Relaxed structures: F-43m BeS(110) on P42/mnm SnO2(110)

4 cells of BeS(110) on 3 of SnO2(110), with [1-10] along [1-10]; the film is strained by −1.2% and −2.3% in the plane and +0.9% along its normal. The learned potential PET-MAD placed the film on the substrate, for up to three pairs of terminations. DFT then relaxed up to 6 Å on each side of the interface, with the rest of the substrate held and the rest of the film rigid, and the same atoms of each slab alone.

The interface (44 Be, 72 O, 44 S and 36 Sn atoms), relaxed in r2SCAN+rVV10:
196
Lattice="0 6.7203 0 -9.6145 0 0 0 0 51.84" pbc="T T F"
O -6.411 0 6.545
O -3.206 0 6.545
O -0.001 0 6.545
O -8.012 2.111 7.718
O -4.807 2.111 7.718
O -1.602 2.111 7.718
O -8.013 4.6 7.716
O -4.808 4.6 7.716
O -1.603 4.6 7.716
Sn -8.012 6.716 7.711
Sn -4.808 6.716 7.711
Sn -1.603 6.716 7.711
Sn -6.411 3.356 7.981
Sn -3.206 3.356 7.981
Sn -0.001 3.356 7.981
O -9.613 6.716 9.158
O -6.408 6.716 9.158
O -3.203 6.716 9.158
O -6.41 3.359 9.974
O -3.205 3.359 9.974
O -0.001 3.359 9.974
Sn -6.41 6.718 11.205
Sn -3.205 6.718 11.205
Sn 0 6.718 11.205
O -8.012 1.313 11.251
O -4.807 1.313 11.251
O -1.602 1.313 11.251
Sn -8.012 3.358 11.294
Sn -4.808 3.358 11.294
Sn -1.603 3.358 11.294
O -8.012 5.403 11.253
O -4.807 5.403 11.253
O -1.603 5.403 11.253
O -6.41 3.36 12.55
O -3.205 3.36 12.55
O 0 3.36 12.55
O -6.41 0 13.298
O -3.205 0 13.298
O 0 0 13.298
Sn -8.012 0 14.605
Sn -4.807 0 14.605
Sn -1.602 0 14.605
O -8.012 2.054 14.605
O -4.807 2.054 14.605
O -1.602 2.054 14.605
Sn -6.41 3.36 14.605
Sn -3.205 3.36 14.605
Sn 0 3.36 14.605
O -8.012 4.666 14.605
O -4.807 4.666 14.605
O -1.602 4.666 14.605
O -6.41 0 15.911
O -3.205 0 15.911
O 0 0 15.911
O -6.41 3.36 16.659
O -3.205 3.36 16.659
O 0 3.36 16.659
Sn -6.41 0 17.965
Sn -3.205 0 17.965
Sn 0 0 17.965
O -8.012 1.306 17.965
O -4.807 1.306 17.965
O -1.602 1.306 17.965
Sn -8.012 3.36 17.965
Sn -4.807 3.36 17.965
Sn -1.602 3.36 17.965
O -8.012 5.414 17.965
O -4.807 5.414 17.965
O -1.602 5.414 17.965
O -6.41 3.36 19.271
O -3.205 3.36 19.271
O 0 3.36 19.271
O -6.41 0 20.019
O -3.205 0 20.019
O 0 0 20.019
Sn -8.026 0.012 21.319
Sn -4.793 0.007 21.27
Sn -1.588 0.011 21.35
Sn -9.603 3.384 21.297
Sn -3.206 3.382 21.346
O -7.989 4.684 21.282
O -4.801 4.678 21.284
O -1.608 4.685 21.288
O -7.989 2.065 21.35
O -4.805 2.062 21.364
O -1.605 2.064 21.355
Sn -6.395 3.386 21.359
O -6.38 6.667 22.564
O -3.215 6.692 22.637
O -9.606 6.71 22.689
O -9.58 3.518 23.288
O -3.231 3.498 23.406
O -6.357 3.511 23.455
Sn -6.381 0.057 24.533
O -7.92 1.361 24.507
O -1.609 1.341 24.646
O -4.816 1.35 24.632
Sn -1.556 3.451 24.626
Sn -3.192 0.081 24.662
Sn -8.014 3.437 24.709
Sn -9.564 0.153 24.81
O -7.956 5.536 24.845
Sn -4.799 3.416 24.881
O -4.802 5.51 24.87
O -1.586 5.547 24.965
O -0.017 3.231 25.814
O -3.059 3.243 25.943
O -6.48 3.261 26.112
S -8.565 1.232 27.533
Be -3.006 3.066 27.549
Be -7.207 3.106 27.563
S -3.935 1.209 27.668
S -8.552 4.677 27.827
S -4.068 4.764 27.894
Be -7.652 6.344 28.256
Be -2.949 6.325 28.281
Be -0.205 1.356 29.336
S -1.478 2.987 29.286
Be -0.191 4.6 29.444
Be -5.009 1.311 29.512
S -6.238 2.956 29.469
S -1.368 6.345 29.497
Be -5.072 4.655 29.625
S -6.227 6.375 29.651
Be -2.557 2.99 31.148
S -8.684 1.334 31.175
S -3.797 1.322 31.218
Be -7.431 2.983 31.209
S -8.656 4.659 31.233
Be -2.588 6.358 31.241
S -3.797 4.665 31.265
Be -7.48 6.372 31.292
Be -5.012 1.313 32.953
Be -0.205 1.313 32.953
S -6.231 2.994 32.953
S -1.424 2.994 32.953
Be -5.012 4.674 32.953
Be -0.205 4.674 32.953
S -6.231 6.355 32.953
S -1.424 6.355 32.953
S -8.635 1.314 34.688
S -3.828 1.314 34.688
Be -7.416 2.994 34.688
Be -2.609 2.994 34.688
S -8.635 4.675 34.688
S -3.828 4.675 34.688
Be -7.416 6.354 34.688
Be -2.609 6.354 34.688
Be -5.012 1.313 36.423
Be -0.205 1.313 36.423
S -6.231 2.994 36.424
S -1.424 2.994 36.424
Be -5.012 4.674 36.423
Be -0.205 4.674 36.423
S -6.231 6.355 36.424
S -1.424 6.355 36.424
S -8.635 1.314 38.159
S -3.828 1.314 38.159
Be -7.416 2.994 38.159
Be -2.609 2.994 38.159
S -8.635 4.675 38.159
S -3.828 4.675 38.159
Be -7.416 6.354 38.159
Be -2.609 6.354 38.159
Be -5.012 1.313 39.894
Be -0.205 1.313 39.894
S -6.231 2.994 39.894
S -1.424 2.994 39.894
Be -5.012 4.674 39.894
Be -0.205 4.674 39.894
S -6.231 6.355 39.894
S -1.424 6.355 39.894
S -8.643 1.313 41.634
S -3.836 1.313 41.634
Be -7.421 2.993 41.599
Be -2.614 2.993 41.599
S -8.643 4.673 41.634
S -3.836 4.673 41.634
Be -7.421 6.353 41.599
Be -2.614 6.353 41.599
S -6.23 2.993 43.336
S -1.423 2.993 43.336
S -6.23 6.353 43.336
S -1.423 6.353 43.336
Be -5.011 1.312 43.404
Be -0.204 1.312 43.404
Be -5.011 4.672 43.404
Be -0.204 4.672 43.404
Be -7.758 2.991 44.678
Be -2.951 2.991 44.678
Be -7.758 6.351 44.678
Be -2.951 6.351 44.678
S -8.711 1.311 45.183
S -3.903 1.311 45.183
S -8.711 4.671 45.183
S -3.903 4.671 45.183

The strained slab of F-43m BeS(110) alone (44 Be and 44 S atoms), relaxed in r2SCAN+rVV10:
88
Lattice="0 6.7203 0 -9.6145 0 0 0 0 30.72" pbc="T T F"
S -8.575 1.428 6.59
S -3.768 1.429 6.59
S -8.575 4.788 6.59
S -3.768 4.789 6.59
Be -7.611 3.108 7.075
Be -2.804 3.109 7.075
Be -7.611 6.469 7.075
Be -2.803 6.469 7.075
Be -4.882 1.429 8.365
Be -0.075 1.429 8.365
S -6.105 3.109 8.44
S -1.298 3.109 8.439
Be -4.882 4.789 8.365
Be -0.075 4.789 8.364
S -6.105 6.469 8.439
S -1.297 6.469 8.44
S -8.52 1.429 10.15
S -3.712 1.429 10.15
S -8.52 4.789 10.149
S -3.712 4.789 10.15
Be -7.296 3.109 10.178
Be -2.489 3.109 10.178
Be -7.296 6.469 10.178
Be -2.489 6.469 10.178
Be -4.886 1.428 11.889
Be -0.079 1.428 11.889
S -6.105 3.109 11.889
S -1.298 3.109 11.889
Be -4.886 4.788 11.889
Be -0.079 4.788 11.889
S -6.105 6.469 11.889
S -1.298 6.469 11.889
S -8.509 1.429 13.625
S -3.702 1.429 13.625
Be -7.29 3.108 13.624
Be -2.482 3.108 13.624
S -8.509 4.789 13.625
S -3.702 4.789 13.625
Be -7.29 6.468 13.624
Be -2.482 6.468 13.624
Be -4.886 1.428 15.36
Be -0.079 1.428 15.36
S -6.105 3.109 15.36
S -1.298 3.109 15.36
Be -4.886 4.788 15.36
Be -0.079 4.788 15.36
S -6.105 6.469 15.36
S -1.298 6.469 15.36
S -8.509 1.429 17.095
S -3.702 1.429 17.095
Be -7.29 3.108 17.095
Be -2.482 3.108 17.095
S -8.509 4.789 17.095
S -3.702 4.789 17.095
Be -7.29 6.468 17.095
Be -2.482 6.468 17.095
Be -4.886 1.428 18.83
Be -0.079 1.428 18.83
S -6.105 3.109 18.83
S -1.298 3.109 18.83
Be -4.886 4.788 18.83
Be -0.079 4.788 18.83
S -6.105 6.469 18.83
S -1.298 6.469 18.83
Be -7.295 3.107 20.535
Be -2.488 3.107 20.535
Be -7.295 6.468 20.535
Be -2.488 6.468 20.535
S -8.517 1.428 20.57
S -3.71 1.428 20.57
S -8.517 4.788 20.57
S -3.71 4.788 20.57
Be -4.885 1.427 22.34
Be -0.077 1.427 22.34
S -6.104 3.107 22.273
S -1.297 3.107 22.273
Be -4.885 4.787 22.34
Be -0.077 4.787 22.34
S -6.104 6.468 22.273
S -1.297 6.468 22.273
Be -7.632 3.106 23.615
Be -2.825 3.106 23.615
Be -7.632 6.466 23.615
Be -2.825 6.466 23.615
S -8.585 1.425 24.119
S -3.777 1.425 24.119
S -8.585 4.786 24.119
S -3.777 4.786 24.119
